Relaxed crystal structures

Rh7Pt2 (P-31m), relaxed in rev-vdW-DF2:
{"group": "P-31m", "cell": {"a": 4.705, "c": 6.654}, "sites": [["Rh", "1a", 0, 0, 0], ["Rh", "6k", 0.3315, 0, 0.338], ["Pt", "2c", "1/3", "2/3", 0]]}

MgIn8 (I4/mmm), relaxed in rev-vdW-DF2:
{"group": "I4/mmm", "cell": {"a": 10.088, "c": 4.598}, "sites": [["Mg", "2a", 0, 0, 0], ["In", "8h", 0.3358, 0.3358, 0], ["In", "8i", 0.3315, 0, 0]]}

ZrHg (P4/mmm), relaxed in rev-vdW-DF2:
{"group": "P4/mmm", "cell": {"a": 3.14, "c": 4.261}, "sites": [["Zr", "1a", 0, 0, 0], ["Hg", "1d", 0.5, 0.5, 0.5]]}

HfAl3 (I4/mmm), relaxed in rev-vdW-DF2:
{"group": "I4/mmm", "cell": {"a": 3.985, "c": 17.141}, "sites": [["Hf", "4e", 0, 0, 0.1196], ["Al", "4c", 0, 0.5, 0], ["Al", "4d", 0, 0.5, 0.25], ["Al", "4e", 0, 0, 0.3756]]}

Pd3Ag5 (Cmmm), relaxed in rev-vdW-DF2:
{"group": "Cmmm", "cell": {"a": 7.924, "b": 8.106, "c": 4.062}, "sites": [["Pd", "2a", 0, 0, 0], ["Pd", "4j", 0, 0.2503, 0.5], ["Ag", "2b", 0.5, 0, 0], ["Ag", "4e", 0.25, 0.25, 0], ["Ag", "4h", 0.2464, 0, 0.5]]}

Pd3Ag5 (R-3m), relaxed in rev-vdW-DF2:
{"group": "R-3m", "cell": {"a": 5.685, "c": 13.949}, "sites": [["Pd", "9e", 0.5, 0, 0], ["Ag", "3a", 0, 0, 0], ["Ag", "3b", 0, 0, 0.5], ["Ag", "9d", 0.5, 0, 0.5]]}

Rh7Pt2 (C2/m), relaxed in rev-vdW-DF2:
{"group": "C2/m", "cell": {"a": 8.59, "b": 3.838, "c": 8.149, "beta": 108.46}, "sites": [["Rh", "2a", 0, 0, 0], ["Rh", "4i", 0.3335, 0, 0.1119], ["Pt", "4i", 0.6666, 0, 0.2222], ["Rh", "4i", 0.0008, 0, 0.3358], ["Rh", "4i", 0.3349, 0, 0.4441]]}
